Relaxed structures from a DFT study of the reaction Si-C + H2O → Si-OH + H-C of one molecule with one Si-C bond in hydrogenated amorphous silicon carbide (SiC:H) with 42% H (modelled as Si40C44H60)

They can include metastable forms, forms that only their symmetry keeps from distorting, and reference structures, such as a clean host or a free molecule. Many lattices were held, and may come from another functional. Learned potentials proposed many of the starting structures, and made any amorphous part.

A cell of the film after the reaction (44 C, 62 H, 1 O and 40 Si atoms), relaxed in r2SCAN+rVV10:
147
Lattice="11.4474 0.0899 0.2457 0.0923 10.924 -0.1013 0.2457 -0.1011 11.2469" pbc="T T T"
Si 3.122 0.962 0.161
C 3.4 5.396 0.33
H 6.248 9.316 0.345
H 2.801 9.511 0.388
C 2.161 10.406 0.396
H 5.394 0.444 0.95
H 1.89 2.958 0.915
Si 5.146 5.859 0.889
C 8.623 8.055 0.929
C 10.505 2.012 0.993
H 7.293 2.733 0.985
C 9.446 5.016 0.961
Si 10.476 8.646 0.962
H 10.462 5.387 1.142
H 4.859 7.27 1.197
H 2.867 5.292 1.289
C 4.528 0.936 1.414
H 11.288 7.468 1.383
Si 9.47 0.489 1.463
H 5.341 3.654 1.703
H 4.856 1.905 1.791
H 8.99 4.841 1.949
Si 1.195 10.419 1.988
O 0.72 3.933 2.095
H 7.109 9.957 2.112
C 10.783 10.1 2.121
C 5.582 4.59 2.23
H 4.249 0.323 2.279
H 2.106 8.154 2.315
H 7.195 0.984 2.377
H 6.671 4.563 2.368
Si 11.388 2.561 2.516
H 5.48 8.11 2.558
Si 7.74 8.723 2.611
H 6.468 6.685 2.732
C 8.208 1.094 2.779
H 2.18 1.621 2.819
H 0.448 4.585 2.76
C 1.171 1.19 2.888
H 8.397 2.17 2.855
C 2.158 9.08 2.906
H 3.211 9.393 2.895
C 6.291 7.678 3.148
H 10.34 2.802 3.508
H 10.797 7.905 3.526
H 3.369 5.087 3.647
H 8.672 6.193 3.593
Si 10.486 9.318 3.832
H 4.456 1.992 3.871
Si 4.727 4.512 3.892
H 1.911 8.832 3.935
H 1.007 1.06 3.965
H 7.934 3.53 3.995
H 10.64 4.531 4.103
H 0.853 6.893 4.112
C 8.677 9.37 4.158
Si 8.278 0.396 4.54
C 4.598 2.766 4.633
H 5.058 9.892 4.569
H 10.606 1.378 4.661
C 8.754 6.279 4.685
Si 5.567 7.352 4.848
H 4.152 7.826 4.916
C 7.737 3.501 5.073
C 0.447 6.56 5.067
C 5.597 5.543 5.194
Si 10.454 5.507 5.192
H 0.924 9.984 5.176
C 9.819 1.311 5.405
H 2.005 2.123 5.352
Si 8.424 7.965 5.439
Si 7.42 5.264 5.53
C 11.35 9.683 5.527
Si 6.185 2.505 5.586
H 2.715 5.109 5.604
H 1.213 5.981 5.586
C 6.744 0.705 5.729
Si 5.842 9.985 5.838
Si 3.223 2.703 5.973
Si 9.226 2.989 6.091
C 6.656 8.211 6.095
H 8.181 9.931 6.259
C 3.066 4.495 6.435
Si 11.361 8.038 6.459
Si 10.37 10.917 6.546
C 10.269 4.545 6.799
Si 4.818 4.966 6.83
C 9.578 7.729 6.952
C 8.715 10.359 7.094
H 0.848 2.737 7.301
C 5.772 3.358 7.26
H 2.419 4.657 7.296
H 4.297 8.859 7.277
Si 7.539 0.889 7.437
C 7.622 5.66 7.408
C 4.807 9.823 7.37
H 1.675 6.912 7.511
H 4.038 10.57 7.521
C 3.437 1.851 7.683
C 8.48 2.499 7.653
C 0.961 7.711 7.745
H 2.921 0.893 7.754
Si 9.369 6.034 7.765
Si 6.569 7.239 7.79
H 4.007 7.01 7.957
H 1.567 8.602 7.96
Si 7.319 3.934 8.086
Si 11.457 3.9 8.132
C 4.906 6.392 8.075
Si 8.864 8.938 8.194
H 0.38 0.603 8.261
H 2.776 2.519 8.261
H 0.863 4.94 8.31
C 10.792 0.371 8.396
Si 5.118 2.155 8.55
Si 9.682 1.821 8.885
Si 5.882 9.913 8.909
H 2.058 10.156 8.948
C 6.448 0.761 8.959
H 4.858 5.993 9.097
C 7.253 8.556 9.084
H 2.84 4.329 9.213
C 9.919 6.319 9.613
Si 11.575 7.401 9.634
Si 10.17 10.054 9.637
C 10.828 3.028 9.745
H 10.416 5.364 9.86
H 3.933 0.627 10.061
H 6.616 6.367 10.147
H 4.994 9.629 10.062
Si 7.93 1.139 10.213
C 5.091 3.103 10.173
H 1.079 6.458 10.161
Si 1.277 10.305 10.208
Si 6.803 3.948 10.298
Si 3.4 3.814 10.483
C 11.415 9.04 10.538
Si 0.576 1.778 10.572
H 5.212 2.334 10.945
C 6.909 5.708 10.976
Si 7.827 9.028 10.97
C 8.882 10.632 10.987
H 3.197 6.173 11.095
C 2.314 2.412 11.177
C 7.917 2.741 11.204
Si 8.759 6.258 11.283
Si 9.754 3.255 11.351

A cell of the film with the gas or its products, at a minimum along the reaction's path (44 C, 62 H, 1 O and 40 Si atoms), relaxed in r2SCAN+rVV10:
147
Lattice="11.5108 0.0147 0.3365 0.017 11.3964 0.351 0.337 0.3487 11.2962" pbc="T T T"
C 2.873 0.748 0.288
H 7.403 1.228 0.393
H 0.635 6.563 0.391
Si 1.111 1.421 0.464
H 10.196 3.788 0.472
H 6.594 8.055 0.541
C 4.337 3.611 0.6
H 8.888 6.187 0.626
H 3.432 4.175 0.842
C 8.009 0.472 0.941
C 11.135 0.295 1.017
Si 10.302 8.08 0.993
H 5.343 10.117 1.116
Si 9.591 1.452 1.251
H 4.869 3.347 1.519
H 6.887 5.338 1.459
C 9.404 6.558 1.521
Si 1.664 8.892 1.725
H 10.162 5.798 1.768
C 1.044 2.485 2.01
H 1.779 3.301 2.011
C 5.244 10.477 2.147
H 1.894 5.683 2.218
Si 6.716 0.128 2.307
H 4.69 6.658 2.293
Si 3.569 11.403 2.264
H 6.681 8.422 2.396
H 6.196 1.516 2.522
H 11.571 2.969 2.464
H 7.767 4.241 2.506
C 7.158 5.157 2.508
C 11.21 8.886 2.463
H 9.633 1.965 2.652
Si 2.3 7.021 2.722
H 8.264 8.964 2.804
C 2.751 9.846 2.938
Si 11.015 10.667 2.889
H 6.237 4.944 3.043
Si 8.271 6.614 2.964
H 3.759 2.243 3.081
C 4.17 7.17 3.118
C 7.457 8.292 3.157
Si 4.416 9.086 3.222
C 3.349 1.246 3.284
H 9.635 10.857 3.384
Si 1.5 1.448 3.56
H 11.386 4.937 3.826
C 0.636 11.149 4.037
H 3.851 0.864 4.18
C 1.221 7.709 4.203
Si 10.862 8.072 4.231
H 4.102 4.771 4.317
H 1.874 5.056 4.313
C 7.287 10.986 4.383
C 9.37 6.622 4.481
Si 1.799 9.671 4.508
H 8.326 11.288 4.522
H 0.615 3.393 4.649
H 6.669 0.214 4.712
Si 4.501 6.161 4.708
Si 6.911 9.18 4.747
H 8.538 3.687 4.78
H 10.002 2.739 5.042
H 6.45 4.756 4.966
Si 10.448 5.22 4.953
C 5.063 9.235 4.961
H 9.783 0.415 5.094
C 1.231 2.593 5.07
H 2.218 3.062 5.204
Si 1.587 6.192 5.214
C 9.481 3.654 5.342
C 6.261 5.744 5.403
H 4.792 8.27 5.421
H 4.51 0.325 5.826
Si 7.97 6.554 5.836
C 10.581 9.145 5.795
Si 11.005 11.021 5.779
C 3.187 6.583 6.087
C 7.559 8.296 6.3
H 5.951 5.496 6.432
C 11.476 5.907 6.416
C 2.512 9.79 6.407
Si 4.392 10.248 6.37
H 8.266 11.46 6.537
Si 0.603 2.113 6.788
H 3.411 5.844 6.873
Si 9.066 9.133 6.919
Si 11.39 7.769 7.009
Si 2.32 8.019 7.03
C 11.545 0.33 7.076
Si 9.176 3.759 7.174
C 8.429 5.51 7.416
C 8.474 10.885 7.442
H 5.38 7.132 7.547
Si 0.265 4.905 7.622
H 8.141 2.798 7.656
H 1.719 4.607 7.758
H 7.422 5.213 7.763
Si 6.375 8.208 7.756
H 3.795 0.373 7.936
H 6.382 1.038 7.937
C 5.494 9.844 7.88
Si 1.529 10.757 7.865
C 10.816 3.325 8.025
C 10.001 8.062 8.253
H 4.53 2.886 8.396
Si 6.882 11.03 8.433
Si 9.979 11.384 8.43
C 2.849 0.274 8.486
Si 2.205 2.038 8.581
Si 8.869 6.704 8.8
C 2.713 7.772 8.839
H 4.861 9.817 8.777
H 2.578 6.698 9.04
H 3.776 7.974 9.021
C 3.711 3.033 9.116
H 11.466 5.78 9.127
H 3.5 4.106 9.188
C 7.319 7.638 9.309
C 0.645 10.043 9.422
Si 10.409 9.419 9.462
C 9.941 0.871 9.688
Si 10.69 2.589 9.78
H 6.631 6.921 9.789
C 0.936 2.021 9.936
H 9.345 5.939 9.987
Si 1.683 8.683 10.11
C 7.242 10.655 10.212
H 1.43 3.998 10.407
H 4.796 10.916 10.459
H 5.653 1.791 10.63
H 1.122 5.497 10.619
H 11.459 6.959 10.565
Si 3.357 11.148 10.613
O 1.818 4.835 10.724
Si 7.695 8.895 10.658
Si 4.329 2.461 10.833
H 6.389 11.036 10.774
Si 11.604 11.684 10.785
C 0.485 7.571 10.956
C 9.489 9.4 11.124
Si 8.792 11.22 11.063
H 8.916 3.648 11.234
C 9.954 3.304 11.349
H 5.328 4.625 11.316
C 2.758 9.525 11.33
H 3.685 8.942 11.492

A cell of the film with the gas or its products, at a minimum along the reaction's path (44 C, 62 H, 1 O and 40 Si atoms), relaxed in r2SCAN+rVV10:
147
Lattice="11.5108 0.0147 0.3365 0.017 11.3964 0.351 0.337 0.3487 11.2962" pbc="T T T"
C 2.85 0.896 0.326
H 0.692 6.498 0.325
H 7.396 1.203 0.356
H 6.629 7.958 0.539
C 4.419 3.696 0.579
H 8.985 6.204 0.607
Si 1.213 1.749 0.746
H 1.174 4.023 0.714
C 8.027 0.484 0.93
C 11.23 0.541 1.01
H 3.562 4.232 0.995
Si 10.354 8.1 0.982
H 5.354 10.167 1.116
Si 9.58 1.556 1.163
H 5.067 3.377 1.404
H 6.905 5.432 1.381
C 9.459 6.582 1.523
Si 1.671 8.966 1.709
H 10.202 5.823 1.811
Si 3.566 0.074 1.929
C 5.252 10.535 2.143
H 1.908 5.739 2.174
Si 6.741 0.169 2.308
H 4.688 6.713 2.265
C 1.05 2.442 2.425
H 7.738 4.304 2.432
C 7.149 5.232 2.433
H 6.701 8.5 2.369
C 11.222 9.014 2.433
H 6.235 1.562 2.527
H 9.554 2.176 2.521
H 1.664 3.347 2.55
Si 2.299 7.083 2.695
H 8.287 9.021 2.8
H 11.517 2.758 2.91
H 6.212 5.035 2.946
Si 8.277 6.666 2.922
C 2.76 9.896 2.935
Si 11.088 10.819 2.874
C 4.167 7.219 3.093
C 7.471 8.347 3.131
H 3.801 2.26 3.192
Si 4.423 9.136 3.212
C 3.443 1.238 3.379
H 9.71 11.051 3.361
Si 1.617 1.387 3.796
H 11.407 5.024 3.76
C 0.678 11.147 4.107
H 4.057 0.826 4.186
C 1.216 7.735 4.178
Si 10.859 8.141 4.207
H 4.087 4.805 4.261
H 1.87 5.083 4.264
C 9.366 6.67 4.443
C 7.309 11.011 4.381
Si 1.819 9.671 4.518
H 8.357 11.286 4.51
H 0.654 3.354 4.619
H 8.562 3.741 4.581
H 6.715 0.25 4.72
Si 4.493 6.189 4.671
Si 6.917 9.208 4.737
H 10.007 2.784 4.919
H 6.448 4.787 4.869
Si 10.454 5.268 4.883
C 5.07 9.26 4.955
H 9.793 0.42 5.109
C 1.268 2.635 5.16
C 9.472 3.699 5.193
Si 1.578 6.206 5.181
C 6.256 5.759 5.339
H 2.217 3.149 5.361
H 4.806 8.286 5.398
Si 7.959 6.574 5.789
C 10.57 9.153 5.8
Si 11.004 11.015 5.807
H 4.527 0.321 5.878
C 3.177 6.589 6.061
C 7.548 8.301 6.284
H 5.953 5.476 6.361
C 11.466 5.916 6.377
C 2.52 9.788 6.415
Si 4.398 10.243 6.389
H 8.245 11.436 6.559
Si 0.568 2.121 6.769
H 3.399 5.834 6.833
Si 9.057 9.116 6.923
Si 9.115 3.763 7.015
Si 11.384 7.765 6.995
Si 2.319 8.016 7.031
C 11.54 0.328 7.095
C 8.41 5.509 7.347
H 8.061 2.794 7.442
H 5.384 7.101 7.522
C 8.46 10.855 7.459
H 1.642 4.554 7.725
H 7.401 5.222 7.699
Si 6.372 8.183 7.745
H 3.834 0.317 7.941
C 10.717 3.311 7.883
Si 11.706 4.892 7.911
C 5.485 9.811 7.9
Si 1.532 10.765 7.876
H 6.377 1 7.99
C 10.002 8.035 8.244
Si 2.228 2.043 8.407
H 4.428 3.186 8.414
Si 9.974 11.334 8.432
C 2.872 0.296 8.465
Si 6.874 10.99 8.464
Si 8.869 6.666 8.764
C 2.725 7.77 8.841
H 4.848 9.775 8.796
H 2.54 6.703 9.044
H 3.799 7.925 9.002
C 3.586 3.15 9.122
H 11.409 5.716 9.109
H 3.218 4.174 9.256
C 7.323 7.595 9.286
C 0.654 10.046 9.435
C 0.8 1.924 9.545
Si 10.429 9.389 9.46
Si 10.554 2.532 9.585
C 9.878 0.805 9.686
H 6.639 6.87 9.761
H 9.326 5.883 9.944
Si 1.724 8.712 10.12
H 1.015 2.733 10.234
C 7.213 10.581 10.241
Si 11.593 0.338 10.44
H 5.596 1.902 10.517
H 11.538 6.987 10.53
H 4.77 11.11 10.508
Si 3.319 11.274 10.637
Si 7.709 8.829 10.655
Si 4.291 2.579 10.806
H 6.332 10.926 10.782
H 8.869 3.646 11.043
C 0.546 7.574 10.955
C 9.499 9.369 11.114
Si 8.76 11.178 11.073
C 9.912 3.316 11.164
O 1.64 3.688 11.337
H 5.333 4.752 11.265
C 2.782 9.614 11.325
H 10.487 4.184 11.509
H 3.732 9.076 11.511

A cell of the film after the reaction (44 C, 62 H, 1 O and 40 Si atoms), relaxed in r2SCAN+rVV10:
147
Lattice="11.5108 0.0147 0.3365 0.017 11.3964 0.351 0.337 0.3487 11.2962" pbc="T T T"
C 2.851 0.896 0.327
H 0.692 6.498 0.326
H 7.396 1.202 0.356
H 6.629 7.958 0.54
C 4.425 3.699 0.566
H 8.987 6.203 0.608
Si 1.214 1.749 0.748
H 1.171 4.021 0.714
C 8.028 0.484 0.931
H 3.569 4.28 0.919
C 11.23 0.541 1.011
Si 10.354 8.1 0.982
H 5.355 10.167 1.117
Si 9.58 1.557 1.164
H 5.017 3.381 1.432
H 6.909 5.431 1.379
C 9.46 6.582 1.524
Si 1.672 8.966 1.709
H 10.204 5.823 1.813
Si 3.567 0.074 1.929
C 5.252 10.535 2.144
H 1.907 5.739 2.175
Si 6.741 0.17 2.309
H 4.688 6.714 2.265
C 1.05 2.441 2.427
H 7.734 4.303 2.436
C 7.148 5.233 2.433
H 6.697 8.497 2.371
C 11.222 9.014 2.433
H 6.236 1.563 2.528
H 9.554 2.177 2.521
H 1.667 3.346 2.551
Si 2.298 7.083 2.695
H 8.284 9.022 2.796
H 11.517 2.759 2.911
H 6.208 5.041 2.942
Si 8.277 6.666 2.922
C 2.76 9.896 2.935
Si 11.088 10.819 2.874
C 4.166 7.219 3.094
C 7.47 8.346 3.131
H 3.801 2.259 3.198
Si 4.423 9.136 3.213
C 3.443 1.237 3.382
H 9.71 11.052 3.36
Si 1.616 1.386 3.798
H 11.407 5.023 3.761
C 0.677 11.147 4.107
H 4.056 0.823 4.189
C 1.215 7.736 4.178
Si 10.859 8.141 4.207
H 4.086 4.805 4.261
H 1.87 5.083 4.264
C 9.365 6.67 4.444
C 7.309 11.011 4.382
Si 1.818 9.671 4.518
H 8.357 11.286 4.51
H 0.654 3.355 4.62
H 8.561 3.741 4.582
H 6.715 0.25 4.721
Si 4.492 6.189 4.672
Si 6.917 9.208 4.738
H 10.007 2.784 4.919
H 6.448 4.788 4.865
Si 10.453 5.268 4.884
C 5.069 9.26 4.956
H 9.792 0.42 5.11
C 1.267 2.635 5.161
C 9.471 3.699 5.194
Si 1.578 6.206 5.181
C 6.256 5.759 5.338
H 2.216 3.149 5.362
H 4.805 8.286 5.399
Si 7.958 6.573 5.789
C 10.569 9.153 5.801
Si 11.003 11.015 5.807
H 4.527 0.32 5.879
C 3.177 6.589 6.061
C 7.547 8.301 6.284
H 5.952 5.473 6.359
C 11.466 5.916 6.377
C 2.52 9.788 6.415
Si 4.397 10.242 6.39
H 8.245 11.437 6.56
Si 0.567 2.121 6.769
H 3.398 5.834 6.834
Si 9.056 9.116 6.923
Si 9.115 3.762 7.016
Si 11.384 7.765 6.995
Si 2.318 8.017 7.031
C 11.538 0.328 7.095
C 8.409 5.508 7.348
H 8.061 2.794 7.442
H 5.384 7.101 7.522
C 8.459 10.855 7.46
H 1.642 4.554 7.725
H 7.4 5.221 7.699
Si 6.372 8.182 7.746
H 3.834 0.316 7.941
C 10.717 3.311 7.884
Si 11.706 4.892 7.911
C 5.484 9.811 7.9
Si 1.531 10.765 7.876
H 6.376 1 7.99
C 10.001 8.035 8.245
Si 2.227 2.042 8.406
H 4.43 3.179 8.411
Si 9.973 11.334 8.433
C 2.871 0.294 8.465
Si 6.873 10.989 8.466
Si 8.869 6.666 8.764
C 2.724 7.769 8.841
H 4.848 9.775 8.796
H 2.539 6.703 9.044
H 3.798 7.924 9.003
C 3.588 3.146 9.12
H 11.41 5.717 9.109
H 3.224 4.171 9.254
C 7.322 7.595 9.287
C 0.654 10.046 9.436
C 0.8 1.925 9.544
Si 10.428 9.389 9.461
Si 10.554 2.533 9.586
C 9.877 0.805 9.687
H 6.638 6.87 9.761
H 9.325 5.883 9.944
Si 1.724 8.712 10.12
H 1.019 2.735 10.232
C 7.213 10.581 10.242
Si 11.593 0.338 10.44
H 5.597 1.896 10.518
H 11.539 6.987 10.531
H 4.77 11.11 10.507
Si 3.319 11.274 10.637
Si 7.709 8.829 10.656
Si 4.293 2.577 10.804
H 6.332 10.926 10.783
H 8.869 3.645 11.043
C 0.546 7.574 10.956
C 9.498 9.369 11.114
Si 8.76 11.177 11.075
C 9.912 3.317 11.165
O 1.644 3.687 11.339
H 5.399 4.714 11.264
C 2.782 9.614 11.325
H 10.486 4.186 11.509
H 3.732 9.076 11.511

A cell of the film with the gas or its products, at a minimum along the reaction's path (44 C, 62 H, 1 O and 40 Si atoms), relaxed in r2SCAN+rVV10:
147
Lattice="11.4474 0.0899 0.2457 0.0923 10.924 -0.1013 0.2457 -0.1011 11.2469" pbc="T T T"
C 1.949 2.436 0.16
H 2.812 6.1 0.223
Si 3.086 0.932 0.265
H 6.311 9.333 0.366
H 2.795 9.46 0.437
C 2.169 10.357 0.46
C 3.405 5.259 0.596
H 5.419 0.527 0.959
C 10.618 2.007 1.047
H 7.38 2.691 1.031
C 9.511 4.995 0.991
Si 5.183 5.791 0.967
C 8.657 8.028 0.962
Si 10.517 8.617 0.991
H 10.517 5.394 1.184
H 4.895 7.229 1.196
H 11.329 7.445 1.419
Si 9.576 0.502 1.531
C 4.531 0.916 1.474
H 3.032 5.064 1.613
Si 0.776 2.465 1.682
H 5.479 3.614 1.773
H 4.789 1.886 1.903
H 9.062 4.801 1.978
H 7.148 9.95 2.143
Si 1.242 10.353 2.058
C 10.833 10.07 2.164
H 4.326 0.231 2.304
H 0.72 3.816 2.304
C 5.668 4.554 2.314
H 2.124 8.076 2.336
H 7.278 1.025 2.38
H 6.752 4.572 2.485
H 5.487 8.107 2.596
Si 7.765 8.706 2.639
C 8.28 1.092 2.816
H 6.479 6.68 2.752
C 1.341 1.147 2.892
H 8.509 2.159 2.923
C 2.198 8.989 2.944
H 3.253 9.293 2.923
H 2.402 1.332 3.111
C 6.302 7.669 3.177
H 10.797 7.861 3.541
H 8.661 6.146 3.608
H 3.407 5.036 3.7
H 0.827 1.249 3.851
H 4.48 1.949 3.937
Si 10.51 9.276 3.855
H 7.924 3.488 4.033
Si 4.765 4.466 3.951
H 1.963 8.726 3.972
H 10.64 4.346 4.109
H 0.854 6.821 4.088
C 8.701 9.34 4.186
Si 8.305 0.37 4.565
H 10.584 1.436 4.574
H 5.07 9.863 4.626
C 4.617 2.726 4.696
C 8.776 6.227 4.698
Si 5.59 7.321 4.885
C 0.453 6.485 5.043
H 4.176 7.794 4.961
C 7.745 3.464 5.113
Si 10.478 5.403 5.159
C 5.624 5.512 5.234
H 0.964 9.922 5.17
C 9.859 1.312 5.383
H 2.029 2.083 5.406
Si 8.456 7.922 5.457
C 11.388 9.631 5.537
Si 6.205 2.466 5.641
Si 7.443 5.228 5.565
H 1.228 5.911 5.554
H 2.721 5.091 5.706
C 6.773 0.673 5.762
Si 5.879 9.951 5.879
Si 3.24 2.669 6.035
Si 9.248 2.966 6.112
C 6.69 8.177 6.126
H 8.224 9.909 6.276
C 3.099 4.458 6.51
Si 11.384 7.968 6.457
Si 10.428 10.9 6.531
C 10.294 4.511 6.809
Si 4.858 4.929 6.869
C 9.604 7.692 6.967
C 8.768 10.347 7.099
H 0.881 2.706 7.3
C 5.795 3.321 7.315
H 4.341 8.838 7.331
H 2.491 4.611 7.401
C 7.653 5.621 7.444
C 4.851 9.803 7.424
Si 7.58 0.868 7.466
H 1.714 6.857 7.531
H 4.086 10.559 7.557
C 8.515 2.475 7.677
H 2.931 0.87 7.837
C 3.452 1.825 7.752
Si 9.401 5.996 7.778
Si 6.609 7.205 7.822
C 0.982 7.644 7.751
H 4.053 6.963 7.94
H 1.571 8.548 7.958
Si 7.343 3.897 8.135
Si 11.49 3.868 8.13
C 4.951 6.355 8.09
Si 8.914 8.922 8.204
H 0.436 0.575 8.253
H 2.805 2.506 8.334
H 0.886 4.91 8.317
C 10.846 0.347 8.389
Si 5.13 2.14 8.618
Si 9.724 1.79 8.892
Si 5.954 9.917 8.943
C 6.5 0.759 8.998
H 2.125 10.073 8.999
H 4.856 5.973 9.113
C 7.301 8.546 9.111
H 2.74 4.248 9.487
C 9.932 6.276 9.629
Si 11.605 7.333 9.653
H 3.633 8.529 9.661
Si 10.23 10.028 9.653
C 10.874 2.991 9.752
H 10.424 5.318 9.873
H 3.881 0.663 10.144
H 5.083 9.707 10.126
Si 7.998 1.115 10.249
H 6.624 6.317 10.201
H 1.07 6.361 10.183
O 3.395 7.766 10.21
Si 1.319 10.216 10.247
C 5.068 3.046 10.278
Si 6.816 3.897 10.359
Si 0.584 1.681 10.518
C 11.449 8.976 10.554
Si 3.348 3.712 10.732
H 4.13 7.707 10.843
H 5.267 2.24 10.995
C 6.929 5.66 11.028
Si 7.895 9.024 11.002
C 8.97 10.622 11.025
C 7.987 2.713 11.246
Si 8.793 6.224 11.312
Si 9.84 3.229 11.392

A cell of the film with the gas or its products, at a minimum along the reaction's path (44 C, 62 H, 1 O and 40 Si atoms), relaxed in r2SCAN+rVV10:
147
Lattice="11.4474 0.0899 0.2457 0.0923 10.924 -0.1013 0.2457 -0.1011 11.2469" pbc="T T T"
C 1.935 2.393 0.132
Si 3.116 0.923 0.234
H 2.032 5.993 0.34
H 6.346 9.231 0.302
H 2.849 9.416 0.323
O 4.508 7.101 0.407
C 2.214 10.314 0.359
H 5.228 7.736 0.511
C 2.643 5.215 0.817
H 6.694 5.942 0.76
C 8.756 8.042 0.845
H 5.429 0.517 0.945
C 9.749 5.031 0.879
Si 10.577 8.66 0.884
C 10.611 1.985 0.962
H 7.419 2.75 1.017
H 10.802 5.313 1.015
H 11.415 7.501 1.305
Si 9.563 0.503 1.451
C 4.542 0.901 1.468
Si 0.743 2.404 1.638
H 2.031 4.777 1.613
Si 4.074 6.033 1.592
H 4.972 3.745 1.66
H 4.813 1.855 1.923
H 9.317 4.942 1.889
H 7.209 9.935 2
Si 1.263 10.335 1.963
C 10.846 10.094 2.071
H 4.331 0.197 2.282
H 7.268 1.033 2.303
H 0.627 3.719 2.314
C 5.183 4.636 2.258
H 6.269 4.76 2.254
H 1.995 8.038 2.307
H 5.461 8.196 2.499
Si 7.794 8.69 2.529
H 6.369 6.695 2.574
C 8.268 1.103 2.745
C 1.348 1.104 2.833
H 8.494 2.172 2.845
H 3.696 6.799 2.795
H 3.23 9.188 2.785
C 2.158 8.966 2.867
C 6.271 7.681 3.033
H 2.399 1.328 3.059
H 10.759 7.886 3.445
H 8.583 6.147 3.542
H 0.82 1.155 3.789
Si 10.488 9.307 3.755
H 3.173 4.91 3.946
H 1.952 8.763 3.915
H 4.391 1.924 4.015
H 7.823 3.506 3.989
Si 4.586 4.438 4.022
H 10.581 4.365 4.01
H 0.805 6.827 3.956
C 8.679 9.361 4.099
Si 8.277 0.401 4.502
H 10.552 1.499 4.51
C 8.722 6.243 4.629
H 5.065 9.916 4.56
C 4.549 2.706 4.764
Si 5.563 7.348 4.788
C 0.41 6.506 4.92
H 4.172 7.874 4.87
C 7.68 3.493 5.077
Si 10.433 5.42 5.062
H 0.93 9.978 5.066
C 5.551 5.541 5.205
C 9.824 1.356 5.314
H 1.192 5.929 5.42
Si 8.434 7.949 5.374
C 11.357 9.679 5.428
H 1.988 2.113 5.468
Si 7.389 5.257 5.524
C 6.755 0.708 5.726
Si 6.161 2.493 5.651
Si 5.867 9.984 5.82
H 2.589 5.14 5.901
C 6.671 8.202 6.039
Si 3.195 2.693 6.118
Si 9.201 2.999 6.055
H 8.184 9.947 6.232
Si 11.374 8.012 6.327
Si 10.4 10.94 6.449
C 3.074 4.483 6.619
C 10.274 4.533 6.718
Si 4.832 4.993 6.892
C 9.603 7.73 6.873
C 8.745 10.391 7.041
H 0.841 2.703 7.195
C 5.771 3.378 7.332
H 1.77 6.96 7.34
H 4.31 8.914 7.307
Si 7.549 0.912 7.441
C 7.651 5.665 7.407
C 4.853 9.863 7.367
H 4.113 10.646 7.484
C 8.492 2.519 7.639
H 2.565 4.58 7.578
C 1.038 7.744 7.573
Si 9.423 6.033 7.683
H 1.62 8.661 7.734
C 3.415 1.88 7.845
Si 6.607 7.256 7.771
H 2.953 0.898 7.951
Si 11.479 3.878 8.033
H 4.059 7.044 8.041
Si 7.331 3.949 8.13
C 4.96 6.422 8.123
Si 8.917 8.956 8.123
H 0.421 0.614 8.169
H 0.883 4.921 8.193
C 10.831 0.381 8.308
H 2.735 2.531 8.421
Si 5.101 2.244 8.682
Si 9.714 1.822 8.834
Si 5.925 9.955 8.911
H 2.172 10.11 8.891
C 6.47 0.822 9
C 7.309 8.591 9.033
H 4.964 6.046 9.157
Si 0.266 7.335 9.24
H 2.647 4.3 9.522
C 10.111 6.322 9.486
Si 10.237 10.061 9.568
C 10.894 3.004 9.676
H 10.616 5.365 9.708
H 1.271 6.52 9.977
H 3.966 0.723 10.133
H 5.047 9.653 10.068
Si 1.368 10.249 10.136
Si 7.993 1.161 10.219
Si 0.593 1.674 10.447
C 5.029 3.237 10.353
Si 6.846 4.001 10.38
H 6.757 6.458 10.394
C 11.489 9.027 10.436
Si 3.214 3.781 10.79
Si 7.935 9.012 10.902
C 7.298 5.713 10.983
C 8.961 10.637 10.951
H 5.231 2.446 11.094
C 8.007 2.766 11.223
Si 9.087 6.26 11.161
Si 9.882 3.248 11.326
